Relaxed crystal structures

K2CuVSe4 (Fddd), relaxed in PBE:
{"group": "Fddd", "origin": 2, "cell": {"a": 5.643, "b": 13.595, "c": 23.93}, "sites": [["K", "16g", 0.125, 0.125, 0.4448], ["Cu", "8a", 0.125, 0.125, 0.125], ["V", "8b", 0.125, 0.125, 0.625], ["Se", "32h", 0.108, 0.2757, 0.9311]]}

K2LiVS4 (Fddd), relaxed in PBE:
{"group": "Fddd", "origin": 2, "cell": {"a": 5.833, "b": 13.053, "c": 22.626}, "sites": [["K", "16g", 0.125, 0.125, 0.4461], ["Li", "8a", 0.125, 0.125, 0.125], ["V", "8b", 0.125, 0.125, 0.625], ["S", "32h", 0.0903, 0.2787, 0.9293]]}

K2MgTiSe4 (Fddd), relaxed in PBE:
{"group": "Fddd", "origin": 2, "cell": {"a": 6.227, "b": 14.007, "c": 23.706}, "sites": [["K", "16g", 0.125, 0.125, 0.4449], ["Mg", "8a", 0.125, 0.125, 0.125], ["Ti", "8b", 0.125, 0.125, 0.625], ["Se", "32h", 0.1014, 0.2739, 0.9314]]}

Ba2CuAlS4 (Fddd), relaxed in PBE:
{"group": "Fddd", "origin": 2, "cell": {"a": 5.329, "b": 13.086, "c": 22.885}, "sites": [["Ba", "16g", 0.125, 0.125, 0.4458], ["Cu", "8a", 0.125, 0.125, 0.125], ["Al", "8b", 0.125, 0.125, 0.625], ["S", "32h", 0.1052, 0.2698, 0.9324]]}

Ba2CuBS4 (Fddd), relaxed in PBE:
{"group": "Fddd", "origin": 2, "cell": {"a": 5.729, "b": 11.971, "c": 21.823}, "sites": [["Ba", "16g", 0.125, 0.125, 0.4423], ["Cu", "8a", 0.125, 0.125, 0.125], ["B", "8b", 0.125, 0.125, 0.625], ["S", "32h", 0.075, 0.2831, 0.9281]]}

Sr2CuBS4 (Fddd), relaxed in PBE:
{"group": "Fddd", "origin": 2, "cell": {"a": 5.598, "b": 11.808, "c": 20.511}, "sites": [["Sr", "16g", 0.125, 0.125, 0.4415], ["Cu", "8a", 0.125, 0.125, 0.125], ["B", "8b", 0.125, 0.125, 0.625], ["S", "32h", 0.0716, 0.2785, 0.9311]]}

Ba2NiTiS4 (Fddd), relaxed in PBE:
{"group": "Fddd", "origin": 2, "cell": {"a": 5.324, "b": 12.937, "c": 22.829}, "sites": [["Ba", "16g", 0.125, 0.125, 0.4462], ["Ni", "8a", 0.125, 0.125, 0.125], ["Ti", "8b", 0.125, 0.125, 0.625], ["S", "32h", 0.1223, 0.2698, 0.9307]]}

Cs2CaTiSe4 (Fddd), relaxed in PBE:
{"group": "Fddd", "origin": 2, "cell": {"a": 6.931, "b": 15.21, "c": 25.044}, "sites": [["Cs", "16g", 0.125, 0.125, 0.4455], ["Ca", "8a", 0.125, 0.125, 0.125], ["Ti", "8b", 0.125, 0.125, 0.625], ["Se", "32h", 0.0788, 0.2818, 0.9285]]}

Ba2CuGaS4 (Fddd), relaxed in PBE:
{"group": "Fddd", "origin": 2, "cell": {"a": 5.335, "b": 13.152, "c": 22.878}, "sites": [["Ba", "16g", 0.125, 0.125, 0.4456], ["Cu", "8a", 0.125, 0.125, 0.125], ["Ga", "8b", 0.125, 0.125, 0.625], ["S", "32h", 0.1079, 0.2687, 0.9337]]}

Ba2CuScS4 (Fddd), relaxed in PBE:
{"group": "Fddd", "origin": 2, "cell": {"a": 5.479, "b": 13.308, "c": 23.188}, "sites": [["Ba", "16g", 0.125, 0.125, 0.4453], ["Cu", "8a", 0.125, 0.125, 0.125], ["Sc", "8b", 0.125, 0.125, 0.625], ["S", "32h", 0.1258, 0.2642, 0.9311]]}
